Relaxed structures from a DFT study of atomic Cl adsorbed on Si/Ti-terminated C54-TiSi2(131) (axes a < b < c)

They can include metastable forms and reference structures, such as a clean host or a free molecule. Learned potentials proposed many of the starting structures, and made any amorphous part.

A slab (ClSi48Ti24), relaxed in rev-vdW-DF2 with the first 36 atoms held:
73
Lattice="11.2998 0 0 -0.3276 9.7828 0 0 0 22.5" pbc="T T F"
Ti 2.534 0.134 6.02
Si -0.004 1.211 6
Si 8.731 2.317 6.04
Ti 6.192 3.394 6.02
Si 3.653 4.472 6
Si 1.088 5.578 6.04
Ti 9.849 6.655 6.02
Si 7.311 7.733 6
Si 4.746 8.839 6.04
Si 6.667 0.95 6.576
Si 4.103 2.057 6.615
Ti 1.564 3.134 6.596
Si 10.325 4.211 6.576
Si 7.76 5.317 6.615
Ti 5.221 6.395 6.596
Si 2.682 7.472 6.576
Si 0.117 8.578 6.615
Ti 8.879 9.656 6.596
Si 4.083 0.167 8.302
Si 1.518 1.274 8.342
Ti 10.279 2.351 8.322
Si 7.74 3.428 8.302
Si 5.175 4.535 8.342
Ti 2.636 5.612 8.322
Si 0.098 6.689 8.302
Si 8.832 7.796 8.342
Ti 6.294 8.873 8.322
Si 8.189 1.013 8.918
Ti 5.651 2.09 8.898
Si 3.112 3.168 8.878
Si 0.547 4.274 8.918
Ti 9.308 5.351 8.898
Si 6.769 6.428 8.878
Si 4.204 7.535 8.918
Ti 1.666 8.612 8.898
Si 10.427 9.69 8.878
Si 0.514 2.386 10.627
Si 4.175 5.649 10.628
Si 7.832 8.912 10.635
Si 5.603 0.261 10.683
Ti 3.045 1.33 10.684
Si 9.258 3.526 10.691
Ti 6.705 4.593 10.678
Si 1.613 6.78 10.686
Ti 10.367 7.851 10.672
Ti 9.731 1.045 11.21
Si 7.233 2.15 11.183
Ti 2.1 4.292 11.175
Si 10.89 5.407 11.208
Ti 5.742 7.562 11.181
Si 3.244 8.669 11.179
Si 4.615 3.259 11.274
Si 8.273 6.523 11.295
Si 0.623 9.778 11.289
Ti 7.131 0.29 12.901
Si 4.682 1.283 12.906
Ti 10.793 3.534 12.903
Si 8.334 4.559 12.904
Ti 3.144 6.802 12.886
Si 0.7 7.789 12.896
Si 1.967 2.479 12.965
Si 5.641 5.735 12.976
Si 9.292 8.987 12.955
Ti 2.549 -0.001 13.447
Ti 6.209 3.266 13.45
Si 11.261 1.037 13.492
Si 8.739 2.123 13.525
Si 3.618 4.307 13.466
Si 1.156 5.311 13.506
Si 7.207 7.586 13.453
Si 4.762 8.624 13.513
Ti 9.856 6.542 13.621
Cl 9.859 6.625 15.854

A slab (ClSi48Ti24), relaxed in rev-vdW-DF2 with the first 36 atoms held:
73
Lattice="11.2998 0 0 -0.3276 9.7828 0 0 0 22.5" pbc="T T F"
Ti 2.534 0.134 6.02
Si -0.004 1.211 6
Si 8.731 2.317 6.04
Ti 6.192 3.394 6.02
Si 3.653 4.472 6
Si 1.088 5.578 6.04
Ti 9.849 6.655 6.02
Si 7.311 7.733 6
Si 4.746 8.839 6.04
Si 6.667 0.95 6.576
Si 4.103 2.057 6.615
Ti 1.564 3.134 6.596
Si 10.325 4.211 6.576
Si 7.76 5.317 6.615
Ti 5.221 6.395 6.596
Si 2.682 7.472 6.576
Si 0.117 8.578 6.615
Ti 8.879 9.656 6.596
Si 4.083 0.167 8.302
Si 1.518 1.274 8.342
Ti 10.279 2.351 8.322
Si 7.74 3.428 8.302
Si 5.175 4.535 8.342
Ti 2.636 5.612 8.322
Si 0.098 6.689 8.302
Si 8.832 7.796 8.342
Ti 6.294 8.873 8.322
Si 8.189 1.013 8.918
Ti 5.651 2.09 8.898
Si 3.112 3.168 8.878
Si 0.547 4.274 8.918
Ti 9.308 5.351 8.898
Si 6.769 6.428 8.878
Si 4.204 7.535 8.918
Ti 1.666 8.612 8.898
Si 10.427 9.69 8.878
Si 0.511 2.394 10.627
Ti 10.358 7.851 10.649
Si 7.846 8.921 10.622
Si 5.604 0.253 10.689
Ti 3.048 1.319 10.691
Si 9.251 3.526 10.684
Ti 6.692 4.6 10.688
Si 4.164 5.654 10.661
Si 1.643 6.77 10.679
Ti 5.779 7.554 11.132
Ti 9.728 1.05 11.199
Si 7.221 2.16 11.18
Ti 2.079 4.291 11.232
Si 10.892 5.411 11.189
Si 3.25 8.649 11.218
Si 0.941 0.013 11.268
Si 4.597 3.255 11.304
Si 8.277 6.523 11.258
Si 0.611 7.812 12.767
Ti 7.158 0.295 12.875
Si 4.679 1.261 12.919
Ti 10.784 3.54 12.888
Si 8.325 4.556 12.906
Si 1.965 2.434 12.992
Si 5.607 5.789 12.983
Si 9.325 9.004 12.978
Ti 3.107 6.887 13.06
Ti 6.184 3.285 13.449
Ti 9.849 6.529 13.447
Si 7.313 7.567 13.442
Si 11.215 1.077 13.497
Si 8.729 2.134 13.518
Si 3.611 4.317 13.477
Si 1.051 5.385 13.527
Si 4.948 8.541 13.468
Ti 2.219 9.716 13.529
Cl 2.323 8.259 15.368
